Relaxed structures: Ti2PtAl3

In Ti2PtAl3, every Pt atom was replaced by Ni, Rh or Ir. Each began in the structure of Ti2PtAl3, and the atoms and the lattice relaxed within its symmetry.

Ti2NiAl3 (Cmmm), relaxed in r2SCAN (VASP):
{"group": "Cmmm", "cell": {"a": 3.791, "b": 11.835, "c": 3.919}, "sites": [["Al", "2a", 0, 0, 0], ["Al", "4j", 0, 0.1595, 0.5], ["Ni", "2c", 0, 0.5, 0.5], ["Ti", "4i", 0, 0.3382, 0]]}

Ti2NiAl3 (Cmmm), relaxed in PBEsol (Quantum ESPRESSO):
{"group": "Cmmm", "cell": {"a": 3.762, "b": 11.799, "c": 3.909}, "sites": [["Al", "2a", 0, 0, 0], ["Al", "4j", 0, 0.1596, 0.5], ["Ni", "2c", 0, 0.5, 0.5], ["Ti", "4i", 0, 0.3377, 0]]}

Ti2RhAl3 (Cmmm), relaxed in PBEsol (Quantum ESPRESSO):
{"group": "Cmmm", "cell": {"a": 3.811, "b": 12.007, "c": 3.919}, "sites": [["Al", "2a", 0, 0, 0], ["Al", "4j", 0, 0.1599, 0.5], ["Rh", "2c", 0, 0.5, 0.5], ["Ti", "4i", 0, 0.3352, 0]]}

Ti2IrAl3 (Cmmm), relaxed in PBEsol (Quantum ESPRESSO):
{"group": "Cmmm", "cell": {"a": 3.867, "b": 11.92, "c": 3.889}, "sites": [["Al", "2a", 0, 0, 0], ["Al", "4j", 0, 0.1603, 0.5], ["Ir", "2c", 0, 0.5, 0.5], ["Ti", "4i", 0, 0.3374, 0]]}

Ti2NiAl3 (Cmmm), held on the lattice of Ti2PtAl3, relaxed in r2SCAN (VASP):
{"group": "Cmmm", "cell": {"a": 3.811, "b": 12.051, "c": 4.009}, "sites": [["Al", "2a", 0, 0, 0], ["Al", "4j", 0, 0.1592, 0.5], ["Ni", "2c", 0, 0.5, 0.5], ["Ti", "4i", 0, 0.3379, 0]]}

Ti2NiAl3 (Cmmm), held on the lattice of Ti2PtAl3, relaxed in PBEsol (Quantum ESPRESSO):
{"group": "Cmmm", "cell": {"a": 3.779, "b": 12.009, "c": 3.999}, "sites": [["Al", "2a", 0, 0, 0], ["Al", "4j", 0, 0.1593, 0.5], ["Ni", "2c", 0, 0.5, 0.5], ["Ti", "4i", 0, 0.3375, 0]]}
